Relaxed point defects in SmSrInS3Se (Pnma)

Each is one defect in a periodic cell, named by the atoms that it adds and removes. Nearby atoms may have rearranged, and its site needn't be the most stable one. Unless it was free, the lattice is the bulk crystal's, which may come from another functional.

One S vacancy (In12S35Se12Sm12Sr12, charge +2), relaxed in r2SCAN+rVV10:
83
Lattice="11.6251 0 0 0 11.8292 0 0 0 14.6277" pbc="T T T"
Se 1.673 2.945 0.238
Se 1.672 6.899 0.234
Se 1.678 10.85 0.24
Sr 7.125 0.986 1.383
S 4.908 2.887 1.449
S 4.889 6.901 1.41
S 4.91 10.915 1.448
Sr 7.06 4.928 1.496
Sr 7.062 8.873 1.495
In 10.92 2.954 1.665
In 10.963 6.899 1.702
In 10.925 10.842 1.663
Sm 2.999 0.985 2.189
Sm 3.099 4.926 2.272
Sm 3.104 8.876 2.275
S 8.658 2.928 2.978
S 0.238 4.901 2.999
S 8.708 6.901 2.954
S 0.242 8.896 3
S 8.66 10.872 2.977
S 0.161 0.983 3.054
S 2.985 2.916 4.34
S 6.066 4.921 4.321
S 2.912 6.901 4.332
S 6.057 8.881 4.317
S 2.987 10.891 4.342
Sm 9.194 0.984 4.97
Sm 8.93 4.922 5.006
Sm 8.929 8.88 5.006
In 5.161 6.902 5.584
Sr 1.324 0.986 5.841
In 5.024 3.172 5.845
Sr 1.282 4.945 5.813
Sr 1.283 8.856 5.813
In 5.027 10.634 5.842
S 10.772 2.991 5.946
S 10.699 6.9 5.906
S 10.772 10.808 5.948
Se 7.484 10.982 6.841
Se 7.482 2.839 6.855
Se 7.448 6.911 7.145
Se 4.19 0.989 7.376
Se 4.093 4.982 7.567
Se 4.093 8.828 7.565
S 0.955 0.987 8.728
S 0.905 4.929 8.725
S 0.906 8.874 8.725
Sr 10.385 2.954 8.83
Sr 10.351 6.902 8.798
Sr 10.384 10.848 8.83
In 6.52 0.991 8.917
In 6.449 4.997 9.04
In 6.445 8.803 9.047
Sm 2.674 2.978 9.656
Sm 2.609 6.901 9.709
Sm 2.672 10.825 9.657
S 8.716 0.985 10.235
S 5.537 2.954 10.212
S 8.698 4.924 10.245
S 8.697 8.879 10.245
S 5.539 10.856 10.207
S 5.466 6.899 10.351
S 11.384 2.959 11.649
S 11.387 6.904 11.631
S 11.386 10.849 11.648
S 2.928 0.987 11.684
S 2.889 4.914 11.722
S 2.89 8.886 11.723
Sm 8.547 2.963 12.327
Sm 8.533 6.902 12.347
Sm 8.549 10.841 12.329
In 0.687 0.99 12.957
In 0.645 4.938 12.987
In 0.646 8.87 12.984
Sr 4.582 2.955 13.128
Sr 4.582 10.848 13.126
S 6.751 0.986 13.158
S 6.744 4.923 13.212
Sr 4.553 6.901 13.156
S 6.745 8.881 13.211
Se 9.949 0.988 14.418
Se 9.932 4.93 14.42
Se 9.935 8.877 14.424

One S vacancy (In12S35Se12Sm12Sr12, charge -2), relaxed in r2SCAN+rVV10:
83
Lattice="11.6251 0 0 0 11.8292 0 0 0 14.6277" pbc="T T T"
Se 1.64 2.933 0.198
Se 1.657 6.888 0.202
Se 1.668 10.824 0.219
S 4.875 2.908 1.449
S 4.862 6.915 1.404
S 4.9 10.906 1.443
Sr 7.087 0.997 1.483
Sr 7.033 4.941 1.576
Sr 7.053 8.854 1.557
In 10.878 2.966 1.679
In 10.927 6.912 1.676
In 10.906 10.823 1.674
Sm 2.934 1.008 2.223
Sm 3.06 4.928 2.29
Sm 3.086 8.91 2.309
S 0.128 0.983 3.019
S 8.64 2.927 3.046
S 0.23 4.936 2.965
S 8.725 6.901 2.993
S 0.266 8.876 2.995
S 8.669 10.868 3.014
S 2.798 2.966 4.214
S 2.923 6.908 4.335
S 2.996 10.907 4.293
S 6.121 4.968 4.387
S 6.108 8.902 4.371
In 5.684 11.475 4.627
Sm 9.099 0.976 5.092
Sm 8.909 4.93 5.082
Sm 8.916 8.88 5.082
In 5.194 2.747 5.57
In 5.165 6.938 5.672
Sr 1.392 0.992 5.85
Sr 1.309 4.94 5.811
Sr 1.365 8.901 5.829
S 10.825 2.974 5.905
S 10.753 6.921 5.917
S 10.831 10.833 5.901
Se 7.706 2.865 7.119
Se 7.556 6.889 7.126
Se 7.6 10.867 7.064
Se 4.148 4.886 7.581
Se 4.09 8.743 7.619
Se 4.014 0.958 7.751
S 0.934 4.932 8.719
S 0.912 8.861 8.733
S 0.887 0.965 8.752
Sr 10.387 2.948 8.819
Sr 10.377 6.897 8.816
Sr 10.345 10.84 8.798
In 6.468 0.974 8.899
In 6.443 8.887 8.934
In 6.462 4.918 8.988
Sm 2.752 2.923 9.575
Sm 2.755 6.889 9.572
Sm 2.73 10.837 9.597
S 8.707 0.973 10.289
S 8.708 4.92 10.265
S 8.688 8.871 10.258
S 5.595 10.84 10.325
S 5.628 2.946 10.355
S 5.639 6.898 10.371
S 2.871 0.971 11.695
S 11.295 2.966 11.668
S 2.871 4.916 11.688
S 11.262 6.898 11.681
S 2.869 8.854 11.687
S 11.301 10.83 11.677
Sm 8.435 2.946 12.295
Sm 8.413 6.899 12.297
Sm 8.455 10.837 12.302
In 0.623 0.99 12.937
In 0.619 4.935 12.952
In 0.623 8.856 12.96
Sr 4.515 2.951 13.146
Sr 4.513 6.891 13.136
Sr 4.519 10.83 13.135
S 6.679 0.971 13.251
S 6.682 4.918 13.287
S 6.681 8.876 13.276
Se 9.883 0.976 14.42
Se 9.879 4.889 14.431
Se 9.877 8.854 14.443

One S vacancy (In12S35Se12Sm12Sr12, charge +1, atomic moments summing to 0.5 μB), loosely relaxed in r2SCAN+rVV10:
83
Lattice="11.6251 0 0 0 11.8292 0 0 0 14.6277" pbc="T T T"
Se 1.67 2.957 0.223
Se 1.673 6.902 0.226
Se 1.676 10.846 0.225
Sr 7.1 0.989 1.43
S 4.888 6.901 1.404
S 4.901 2.901 1.453
Sr 7.061 4.928 1.513
Sr 7.06 8.88 1.513
S 4.902 10.909 1.452
In 10.92 2.955 1.667
In 10.959 6.911 1.692
In 10.921 10.845 1.667
Sm 2.988 0.997 2.199
Sm 3.082 4.921 2.278
Sm 3.103 8.881 2.281
S 0.163 0.98 3.037
S 8.663 2.926 2.995
S 0.224 4.917 2.986
S 8.719 6.909 2.961
S 0.251 8.899 2.991
S 8.662 10.883 2.998
S 2.911 2.933 4.301
S 6.113 4.933 4.33
S 2.915 6.905 4.326
S 6.062 8.888 4.332
S 2.961 10.893 4.334
Sm 9.139 0.999 5.029
Sm 8.931 4.92 5.025
Sm 8.917 8.887 5.027
In 5.17 6.89 5.59
In 5.147 2.946 5.674
Sr 1.323 0.994 5.838
Sr 1.298 4.943 5.802
Sr 1.291 8.865 5.808
In 5.077 10.761 5.78
S 10.795 2.989 5.918
S 10.708 6.907 5.91
S 10.774 10.819 5.935
Se 7.523 10.986 6.901
Se 7.597 2.865 7.003
Se 7.464 6.931 7.159
Se 4.098 0.955 7.54
Se 4.162 4.877 7.475
Se 4.13 8.859 7.514
S 0.918 0.989 8.734
S 0.927 4.934 8.71
S 0.92 8.869 8.716
Sr 10.371 2.964 8.812
Sr 10.358 6.901 8.804
Sr 10.371 10.846 8.821
In 6.504 1.001 8.923
In 6.454 4.96 9.013
In 6.444 8.818 9.039
Sm 2.705 2.957 9.613
Sm 2.696 10.845 9.622
Sm 2.653 6.894 9.655
S 5.564 10.851 10.246
S 8.713 0.984 10.254
S 5.557 2.955 10.266
S 8.693 4.934 10.26
S 5.481 6.887 10.316
S 8.694 8.874 10.257
S 11.357 2.963 11.648
S 11.361 6.907 11.637
S 2.905 0.985 11.684
S 2.881 4.915 11.698
S 2.887 8.882 11.696
S 11.357 10.844 11.656
Sm 8.517 2.961 12.322
Sm 8.517 10.847 12.323
Sm 8.523 6.901 12.356
In 0.662 0.991 12.947
In 0.638 4.939 12.968
In 0.647 8.867 12.972
Sr 4.559 2.96 13.137
Sr 4.538 6.899 13.139
Sr 4.562 10.844 13.134
S 6.728 0.987 13.191
S 6.728 4.928 13.229
S 6.729 8.874 13.226
Se 9.933 0.99 14.422
Se 9.926 4.928 14.42
Se 9.931 8.882 14.429

One S vacancy (In12S35Se12Sm12Sr12, charge -1, atomic moments summing to 0.6 μB), relaxed in r2SCAN+rVV10:
83
Lattice="11.6251 0 0 0 11.8292 0 0 0 14.6277" pbc="T T T"
Se 1.647 2.94 0.206
Se 1.657 6.889 0.207
Se 1.672 10.829 0.218
S 4.864 6.907 1.409
Sr 7.087 0.989 1.478
S 4.878 2.904 1.45
S 4.897 10.903 1.457
Sr 7.038 4.931 1.562
Sr 7.054 8.856 1.556
In 10.877 2.964 1.672
In 10.929 6.901 1.679
In 10.902 10.831 1.672
Sm 2.948 0.995 2.217
Sm 3.073 4.922 2.291
Sm 3.076 8.899 2.304
S 0.139 0.988 3.02
S 8.64 2.922 3.042
S 0.234 4.919 2.979
S 8.717 6.895 2.996
S 0.243 8.879 2.995
S 8.659 10.868 3.027
S 2.88 2.939 4.283
S 2.923 6.902 4.339
S 2.965 10.892 4.292
S 6.086 4.953 4.377
S 6.105 8.931 4.37
In 5.592 11.476 4.747
Sm 9.09 0.971 5.087
Sm 8.915 4.925 5.069
Sm 8.92 8.873 5.075
In 5.171 2.857 5.641
In 5.159 6.963 5.667
Sr 1.364 0.977 5.845
Sr 1.304 4.933 5.814
Sr 1.35 8.889 5.827
S 10.806 2.968 5.916
S 10.748 6.908 5.919
S 10.813 10.823 5.909
Se 7.632 2.862 7.051
Se 7.539 6.88 7.111
Se 7.581 10.874 7.077
Se 4.065 0.987 7.648
Se 4.163 4.888 7.554
Se 4.097 8.751 7.614
S 0.91 0.967 8.746
S 0.944 4.927 8.721
S 0.919 8.864 8.733
Sr 10.391 2.944 8.822
Sr 10.384 6.897 8.82
Sr 10.356 10.839 8.807
In 6.479 0.954 8.912
In 6.453 8.889 8.931
In 6.463 4.933 9
Sm 2.76 2.928 9.567
Sm 2.755 6.897 9.579
Sm 2.746 10.831 9.574
S 8.71 0.978 10.279
S 5.627 2.94 10.329
S 8.712 4.915 10.251
S 8.69 8.87 10.257
S 5.581 10.841 10.318
S 5.632 6.905 10.365
S 2.878 0.97 11.677
S 11.296 2.962 11.673
S 2.874 4.914 11.682
S 11.264 6.896 11.684
S 2.87 8.859 11.681
S 11.301 10.834 11.679
Sm 8.446 2.948 12.298
Sm 8.415 6.895 12.293
Sm 8.46 10.838 12.306
In 0.634 0.988 12.936
In 0.625 4.933 12.953
In 0.626 8.858 12.953
Sr 4.516 2.948 13.14
Sr 4.515 6.89 13.137
Sr 4.52 10.833 13.141
S 6.688 0.975 13.242
S 6.688 4.912 13.275
S 6.691 8.875 13.272
Se 9.894 0.974 14.434
Se 9.889 4.901 14.446
Se 9.898 8.87 14.457

One Se vacancy (In12S36Se11Sm12Sr12, charge +2), relaxed in r2SCAN+rVV10:
83
Lattice="11.6251 0 0 0 11.8292 0 0 0 14.6277" pbc="T T T"
Se 1.695 2.984 0.236
Se 1.696 10.81 0.235
Se 1.676 6.898 0.259
S 4.903 2.963 1.405
S 4.892 6.897 1.389
S 4.904 10.832 1.405
Sr 7.059 0.983 1.492
Sr 7.083 4.925 1.461
Sr 7.083 8.87 1.462
In 10.96 2.97 1.675
In 11.011 6.896 1.713
In 10.961 10.821 1.675
Sm 3.125 0.982 2.267
Sm 3.096 4.932 2.278
Sm 3.097 8.862 2.279
S 0.278 0.98 2.92
S 8.71 2.941 2.946
S 8.753 6.898 2.898
S 8.709 10.855 2.947
S 0.244 4.906 3.025
S 0.243 8.884 3.026
S 6.136 5.018 4.283
S 2.898 6.9 4.35
S 6.133 8.772 4.285
S 5.981 0.982 4.366
S 2.916 2.943 4.375
S 2.917 10.855 4.377
Sm 8.852 0.982 5.027
Sm 8.947 4.955 4.966
Sm 8.948 8.837 4.966
In 5.194 3.11 5.494
In 5.195 10.682 5.498
Sr 1.142 0.984 5.665
In 5.089 6.893 5.698
Sr 1.254 4.92 5.834
Sr 1.254 8.876 5.834
S 10.639 2.951 5.924
S 10.7 6.896 5.919
S 10.64 10.843 5.922
Se 7.382 2.877 7.132
Se 7.465 6.899 7.101
Se 7.382 10.923 7.13
Se 4.089 4.843 7.465
Se 4.085 8.951 7.473
S 1.197 0.986 8.543
S 0.866 4.964 8.734
S 0.865 8.83 8.735
Sr 10.384 2.947 8.809
Sr 10.288 6.897 8.814
Sr 10.384 10.848 8.807
In 6.435 4.911 8.972
In 6.433 8.889 8.978
In 6.635 0.987 9.085
Sm 2.649 6.897 9.655
Sm 2.521 3.036 9.835
Sm 2.52 10.762 9.833
S 5.364 2.881 10.146
S 5.363 10.923 10.146
S 5.487 6.899 10.242
S 8.809 0.981 10.327
S 8.677 4.874 10.264
S 8.677 8.919 10.263
S 11.5 2.946 11.595
S 11.389 6.9 11.646
S 11.5 10.854 11.594
S 2.91 0.984 11.764
S 2.927 4.984 11.755
S 2.928 8.812 11.753
Sm 8.564 6.899 12.325
Sm 8.636 2.964 12.406
Sm 8.635 10.832 12.407
In 0.706 0.984 13.046
In 0.677 4.938 13.002
In 0.678 8.858 13.002
Sr 4.617 2.955 13.118
Sr 4.633 6.897 13.134
Sr 4.617 10.845 13.118
S 6.798 0.985 13.184
S 6.778 4.906 13.174
S 6.776 8.891 13.174
Se 9.975 0.982 14.388
Se 9.957 4.909 14.403
Se 9.958 8.888 14.404

One Se vacancy (In12S36Se11Sm12Sr12, charge -2), relaxed in r2SCAN+rVV10:
83
Lattice="11.6251 0 0 0 11.8292 0 0 0 14.6277" pbc="T T T"
Se 1.737 2.995 0.238
Se 1.719 10.813 0.223
Se 1.713 6.905 0.257
S 4.92 10.858 1.335
S 4.936 2.954 1.357
S 4.942 6.902 1.399
Sr 7.101 0.991 1.524
Sr 7.093 4.926 1.538
Sr 7.096 8.896 1.513
In 10.998 3.005 1.693
In 10.987 6.892 1.724
In 10.995 10.813 1.696
Sm 3.141 0.987 2.275
Sm 3.172 4.91 2.344
Sm 3.151 8.881 2.309
S 0.305 0.996 2.908
S 8.765 2.962 2.962
S 0.319 4.94 3.02
S 8.734 6.92 2.961
S 0.311 8.857 2.993
S 8.761 10.858 2.957
S 6.169 1.004 4.332
S 2.938 2.927 4.343
S 2.908 6.892 4.336
S 6.042 8.956 4.308
S 2.868 10.856 4.264
S 6.007 4.912 4.368
Sm 8.893 0.993 5.05
Sm 8.932 4.935 5.075
Sm 8.878 8.898 5.086
In 5.169 6.97 5.613
Sr 1.244 0.978 5.677
In 5.091 10.905 5.744
In 5.202 2.906 5.779
Sr 1.279 8.881 5.827
S 10.762 2.93 5.883
Sr 1.296 4.916 5.861
S 10.727 6.915 5.917
S 10.74 10.863 5.89
Se 7.503 6.923 7.047
Se 7.741 3.175 7.125
Se 7.669 10.733 7.16
Se 4.011 8.619 7.49
Se 3.922 4.804 7.666
In 5.385 0.939 8.103
S 1.198 0.997 8.561
S 0.831 8.843 8.745
Sr 10.344 2.915 8.815
S 0.803 4.983 8.772
Sr 10.248 6.905 8.801
Sr 10.325 10.89 8.807
In 6.398 8.936 8.924
In 6.385 4.776 8.978
Sm 2.687 6.882 9.602
Sm 2.557 3.079 9.797
Sm 2.452 10.756 9.875
S 5.256 10.958 10.034
S 5.383 2.743 10.128
S 5.576 6.873 10.249
S 8.679 4.892 10.302
S 8.668 8.911 10.295
S 8.822 0.978 10.393
S 11.511 2.979 11.618
S 11.536 10.822 11.608
S 11.352 6.902 11.671
S 2.891 0.995 11.777
S 2.934 4.994 11.763
S 2.938 8.784 11.761
Sm 8.629 2.906 12.32
Sm 8.525 6.899 12.306
Sm 8.644 10.889 12.334
In 0.697 0.997 13.045
In 0.691 4.958 13.018
In 0.698 8.83 13.032
Sr 4.641 10.849 13.049
Sr 4.644 2.948 13.069
Sr 4.655 6.892 13.136
S 6.797 0.969 13.232
S 6.784 4.894 13.229
S 6.774 8.905 13.205
Se 9.985 0.986 14.382
Se 9.964 4.924 14.435
Se 9.959 8.892 14.421

One Se vacancy (In12S36Se11Sm12Sr12, charge +1, atomic moments summing to 0.5 μB), loosely relaxed in r2SCAN+rVV10:
83
Lattice="11.6251 0 0 0 11.8292 0 0 0 14.6277" pbc="T T T"
Se 1.693 2.977 0.212
Se 1.673 6.895 0.233
Se 1.683 10.816 0.215
S 4.905 2.965 1.394
S 4.899 6.902 1.405
S 4.898 10.856 1.372
Sr 7.074 0.992 1.493
Sr 7.084 4.937 1.468
Sr 7.058 8.881 1.514
In 10.961 2.995 1.668
In 11 6.901 1.717
In 10.966 10.814 1.687
Sm 3.101 0.978 2.247
Sm 3.106 4.929 2.279
Sm 3.109 8.885 2.298
S 0.248 1 2.914
S 8.726 2.971 2.942
S 8.745 6.915 2.934
S 0.269 4.923 3.016
S 0.272 8.869 3.006
S 8.722 10.846 2.951
S 6.087 1.012 4.347
S 6.118 5.033 4.281
S 2.863 10.865 4.294
S 2.931 2.941 4.353
S 2.909 6.891 4.353
S 6.054 8.92 4.357
Sm 8.888 0.99 5.007
Sm 8.931 4.964 4.997
Sm 8.886 8.877 5.041
In 5.225 3.075 5.491
Sr 1.186 0.986 5.66
In 5.116 6.945 5.664
In 5.092 10.87 5.711
Sr 1.263 4.926 5.833
Sr 1.263 8.883 5.821
S 10.669 2.97 5.922
S 10.695 6.912 5.916
S 10.69 10.849 5.895
Se 7.434 2.841 7.148
Se 7.468 6.851 7.086
Se 7.556 10.831 7.19
Se 4.097 4.745 7.478
Se 4.031 8.785 7.558
S 1.204 0.987 8.545
S 0.878 4.971 8.735
S 0.857 8.828 8.736
Sr 10.398 2.952 8.812
Sr 10.291 6.898 8.813
Sr 10.381 10.835 8.794
In 6.654 0.951 9.042
In 6.422 4.877 8.979
In 6.43 8.875 8.95
Sm 2.669 6.902 9.637
Sm 2.58 3.038 9.772
Sm 2.551 10.751 9.781
S 5.372 10.911 10.135
S 5.403 2.845 10.174
S 8.674 4.878 10.25
S 8.814 0.98 10.323
S 5.518 6.878 10.262
S 8.674 8.899 10.272
S 11.47 2.953 11.597
S 11.359 6.9 11.645
S 11.476 10.85 11.587
S 2.885 0.979 11.733
S 2.912 4.968 11.741
S 2.902 8.814 11.74
Sm 8.534 6.897 12.311
Sm 8.618 2.961 12.385
Sm 8.623 10.824 12.389
In 0.684 0.983 13.024
In 0.66 4.944 12.997
In 0.648 8.86 12.999
Sr 4.597 2.94 13.118
Sr 4.61 6.894 13.14
Sr 4.601 10.844 13.1
S 6.787 0.977 13.186
S 6.758 4.899 13.181
S 6.76 8.884 13.204
Se 9.959 0.983 14.381
Se 9.938 4.918 14.411
Se 9.936 8.884 14.412

One Se vacancy (In12S36Se11Sm12Sr12, charge -1, atomic moments summing to 0.6 μB), relaxed in r2SCAN+rVV10:
83
Lattice="11.6251 0 0 0 11.8292 0 0 0 14.6277" pbc="T T T"
Se 1.74 2.985 0.238
Se 1.736 10.815 0.242
Se 1.711 6.904 0.259
S 4.937 2.945 1.369
S 4.937 6.899 1.388
S 4.934 10.849 1.368
Sr 7.111 0.984 1.514
Sr 7.103 4.918 1.505
Sr 7.106 8.88 1.499
In 10.999 2.989 1.692
In 11.003 6.894 1.729
In 10.998 10.815 1.691
Sm 3.15 0.982 2.284
Sm 3.175 4.918 2.334
Sm 3.169 8.877 2.329
S 0.308 0.986 2.927
S 8.757 2.954 2.967
S 0.328 4.928 3.009
S 8.745 6.901 2.954
S 0.312 8.869 3.008
S 8.757 10.845 2.963
S 6.113 0.982 4.329
S 6.009 4.934 4.31
S 6.033 8.868 4.301
S 2.929 2.93 4.355
S 2.895 6.898 4.363
S 2.923 10.864 4.351
Sm 8.883 0.986 5.059
Sm 8.885 4.921 5.069
Sm 8.89 8.877 5.063
Sr 1.223 0.985 5.698
In 5.189 2.962 5.669
In 5.108 6.913 5.688
In 5.188 10.83 5.674
Sr 1.262 4.915 5.845
Sr 1.258 8.882 5.839
S 10.723 2.941 5.904
S 10.692 6.898 5.924
S 10.724 10.862 5.903
Se 7.612 3.04 7.085
Se 7.455 6.869 7.073
Se 7.618 10.719 7.098
Se 4.003 4.869 7.548
Se 4.01 8.834 7.521
In 5.385 0.983 8.175
S 1.176 0.989 8.581
Sr 10.334 2.914 8.82
S 0.833 4.977 8.757
Sr 10.265 6.901 8.813
S 0.827 8.836 8.75
Sr 10.325 10.885 8.816
In 6.409 4.834 8.983
In 6.4 8.959 8.983
Sm 2.674 6.905 9.62
Sm 2.551 3.063 9.8
Sm 2.514 10.744 9.832
S 5.378 2.811 10.122
S 5.339 10.984 10.105
S 5.527 6.897 10.238
S 8.675 4.895 10.28
S 8.67 8.901 10.285
S 8.812 0.982 10.383
S 11.518 2.979 11.612
S 11.538 10.825 11.609
S 2.934 4.998 11.748
S 11.375 6.898 11.667
S 2.911 0.99 11.757
S 2.936 8.798 11.757
Sm 8.635 2.906 12.325
Sm 8.557 6.9 12.326
Sm 8.641 10.892 12.33
In 0.713 0.993 13.031
In 0.699 4.952 13.024
In 0.7 8.84 13.029
Sr 4.641 2.954 13.077
Sr 4.651 6.898 13.128
Sr 4.64 10.849 13.075
S 6.801 0.982 13.235
S 6.788 4.905 13.201
S 6.784 8.896 13.196
Se 10 0.985 14.392
Se 9.968 4.917 14.435
Se 9.967 8.89 14.423

One Sr vacancy (In12S36Se12Sm12Sr11, charge -2), relaxed in r2SCAN+rVV10:
83
Lattice="11.6251 0 0 0 11.8292 0 0 0 14.6277" pbc="T T T"
Se 1.682 2.945 0.202
Se 1.696 6.9 0.184
Se 1.682 10.852 0.204
S 4.895 2.944 1.394
S 4.894 6.902 1.392
S 4.896 10.86 1.395
Sr 7.07 0.987 1.514
Sr 7.071 4.931 1.505
Sr 7.071 8.871 1.504
In 10.976 2.925 1.699
In 10.967 6.899 1.664
In 10.974 10.874 1.696
Sm 3.136 4.906 2.34
Sm 3.135 8.896 2.339
Sm 3.058 0.986 2.399
S 8.724 2.98 2.934
S 0.302 4.926 2.945
S 8.741 6.902 2.945
S 0.299 8.872 2.945
S 8.723 10.823 2.934
S 0.213 0.983 3.052
S 6.066 4.937 4.332
S 6.067 8.862 4.333
S 6.159 0.987 4.351
S 2.918 2.942 4.356
S 2.881 6.903 4.379
S 2.917 10.861 4.356
Sm 9.056 0.984 4.995
Sm 8.905 4.924 5.059
Sm 8.906 8.875 5.058
In 5.125 2.933 5.621
In 5.119 6.9 5.645
In 5.127 10.87 5.619
Sr 1.245 4.806 5.808
Sr 1.246 8.995 5.808
S 10.65 3.002 5.906
S 10.725 6.899 5.89
S 10.65 10.795 5.907
Se 7.467 2.998 7.108
Se 7.497 6.906 7.099
Se 7.467 10.814 7.104
Se 4.188 0.986 7.543
Se 4.109 4.943 7.534
Se 4.111 8.854 7.533
S 0.971 0.988 8.658
S 0.914 4.937 8.724
S 0.915 8.866 8.724
Sr 10.41 2.927 8.79
Sr 10.366 6.902 8.79
Sr 10.411 10.875 8.79
In 6.452 0.984 8.965
In 6.478 4.915 8.971
In 6.479 8.887 8.97
Sm 2.708 2.927 9.542
Sm 2.707 10.876 9.542
Sm 2.717 6.902 9.577
S 8.7 0.985 10.252
S 5.56 2.968 10.321
S 8.726 4.923 10.264
S 5.563 6.902 10.29
S 8.726 8.878 10.264
S 5.559 10.834 10.323
S 11.356 6.904 11.64
S 2.902 0.985 11.658
S 11.342 2.962 11.654
S 2.894 4.919 11.651
S 2.894 8.88 11.65
S 11.343 10.844 11.655
Sm 8.509 2.956 12.325
Sm 8.53 6.902 12.333
Sm 8.509 10.846 12.326
In 0.664 0.987 12.951
In 0.665 4.931 12.962
In 0.666 8.873 12.964
Sr 4.538 2.956 13.125
Sr 4.543 6.901 13.107
Sr 4.538 10.846 13.126
S 6.722 0.986 13.229
S 6.726 4.936 13.226
S 6.725 8.865 13.225
Se 9.913 0.988 14.388
Se 9.926 4.937 14.405
Se 9.925 8.869 14.402

One Sr vacancy (In12S36Se12Sm12Sr11, charge -1, atomic moments summing to 0.7 μB), relaxed in r2SCAN+rVV10:
83
Lattice="11.6251 0 0 0 11.8292 0 0 0 14.6277" pbc="T T T"
Se 1.68 2.941 0.22
Se 1.686 6.9 0.19
Se 1.679 10.856 0.221
S 4.886 2.943 1.406
S 4.886 6.902 1.403
S 4.885 10.86 1.404
Sr 7.058 0.987 1.502
Sr 7.058 4.929 1.488
Sr 7.059 8.873 1.488
In 10.968 2.922 1.7
In 10.97 6.899 1.658
In 10.965 10.877 1.696
Sm 3.124 4.908 2.343
Sm 3.121 8.894 2.34
Sm 3.042 0.986 2.388
S 8.707 2.981 2.925
S 8.729 6.898 2.918
S 8.706 10.825 2.927
S 0.279 4.925 2.957
S 0.272 8.874 2.961
S 0.178 0.982 3.081
S 6.121 0.985 4.338
S 6.057 4.944 4.32
S 6.056 8.856 4.322
S 2.895 2.94 4.36
S 2.871 6.903 4.395
S 2.89 10.86 4.356
Sm 9.008 0.993 4.978
Sm 8.89 4.938 5.026
Sm 8.889 8.852 5.015
In 5.105 2.949 5.588
In 5.111 6.899 5.648
In 5.103 10.853 5.582
Sr 1.229 4.808 5.809
Sr 1.23 8.989 5.81
S 10.602 3.009 5.925
S 10.711 6.899 5.881
S 10.59 10.79 5.931
Se 7.443 2.94 7.107
Se 7.494 6.907 7.086
Se 7.472 10.884 7.102
Se 4.118 0.968 7.54
Se 4.127 4.929 7.539
Se 4.14 8.874 7.533
S 1.047 0.989 8.631
S 0.93 4.937 8.726
S 0.937 8.867 8.724
Sr 10.42 2.939 8.8
Sr 10.378 6.901 8.785
Sr 10.428 10.865 8.813
In 6.472 0.991 8.999
In 6.49 4.918 8.968
In 6.498 8.88 8.97
Sm 2.741 2.966 9.587
Sm 2.728 6.9 9.589
Sm 2.748 10.84 9.582
S 8.734 0.987 10.259
S 5.573 2.966 10.326
S 8.736 4.918 10.251
S 5.577 6.901 10.29
S 8.74 8.882 10.253
S 5.582 10.838 10.323
S 11.386 2.947 11.633
S 11.369 6.904 11.63
S 11.385 10.859 11.638
S 2.917 0.985 11.665
S 2.908 4.931 11.673
S 2.909 8.868 11.67
Sm 8.531 2.955 12.332
Sm 8.539 6.901 12.326
Sm 8.53 10.848 12.335
In 0.685 0.989 12.981
In 0.666 4.934 12.96
In 0.67 8.87 12.963
Sr 4.549 2.955 13.141
Sr 4.563 6.901 13.122
Sr 4.55 10.846 13.138
S 6.733 0.986 13.217
S 6.737 4.93 13.212
S 6.736 8.87 13.21
Se 9.92 0.988 14.386
Se 9.936 4.928 14.389
Se 9.932 8.878 14.386

One Sm vacancy (In12S36Se12Sm11Sr12, charge -3), relaxed in r2SCAN+rVV10:
83
Lattice="11.6251 0 0 0 11.8292 0 0 0 14.6277" pbc="T T T"
Se 1.554 3.032 0.122
Se 1.555 10.773 0.123
Se 1.681 6.903 0.236
S 4.886 3.118 1.337
S 4.887 10.692 1.339
S 4.848 6.905 1.439
Sr 7.037 4.972 1.469
Sr 7.035 8.837 1.47
Sr 6.765 0.992 1.593
In 10.917 2.958 1.66
In 10.971 6.902 1.652
In 10.917 10.85 1.657
Sm 3.088 4.84 2.286
Sm 3.085 8.969 2.285
S 8.651 3.004 2.905
S 8.651 10.806 2.902
S 0.207 4.92 3.009
S 8.745 6.905 2.958
S 0.204 8.884 3.007
S 11.536 0.989 3.096
S 2.987 3.06 4.435
S 6.176 4.967 4.381
S 2.948 6.906 4.352
S 6.181 8.846 4.385
S 2.987 10.748 4.438
S 6.25 0.993 4.459
Sm 9.098 0.989 4.858
Sm 8.981 4.926 4.989
Sm 8.985 8.881 4.987
Sr 1.396 0.99 5.627
In 5.183 2.977 5.595
In 5.169 6.907 5.647
In 5.186 10.841 5.593
Sr 1.316 4.948 5.827
Sr 1.314 8.858 5.828
S 10.767 2.973 5.909
S 10.74 6.902 5.942
S 10.769 10.834 5.911
Se 7.527 3.008 7.143
Se 7.554 6.909 7.134
Se 7.528 10.811 7.144
Se 4.166 0.987 7.568
Se 4.146 4.967 7.589
Se 4.148 8.833 7.586
S 0.963 0.99 8.612
S 0.932 4.939 8.728
S 0.932 8.871 8.729
Sr 10.384 2.948 8.8
Sr 10.385 6.904 8.849
Sr 10.384 10.861 8.8
In 6.506 0.989 8.96
In 6.522 4.927 8.985
In 6.522 8.882 8.984
Sm 2.747 2.958 9.567
Sm 2.758 6.905 9.604
Sm 2.747 10.852 9.568
S 8.717 0.989 10.277
S 5.575 2.955 10.312
S 8.753 4.921 10.288
S 5.617 6.905 10.327
S 8.753 8.886 10.288
S 5.576 10.853 10.313
S 2.865 0.989 11.636
S 11.312 2.95 11.613
S 2.904 4.928 11.646
S 2.904 8.879 11.646
S 11.311 10.867 11.613
S 11.375 6.907 11.696
Sm 8.489 6.905 12.339
Sm 8.494 2.957 12.354
Sm 8.492 10.853 12.353
In 0.622 0.993 12.98
In 0.646 4.887 12.984
In 0.645 8.928 12.98
Sr 4.515 2.95 13.148
Sr 4.514 10.86 13.149
S 6.695 0.989 13.249
S 6.693 4.942 13.178
Sr 4.517 6.904 13.158
S 6.694 8.866 13.179
Se 9.865 0.993 14.377
Se 9.847 4.973 14.407
Se 9.848 8.842 14.408
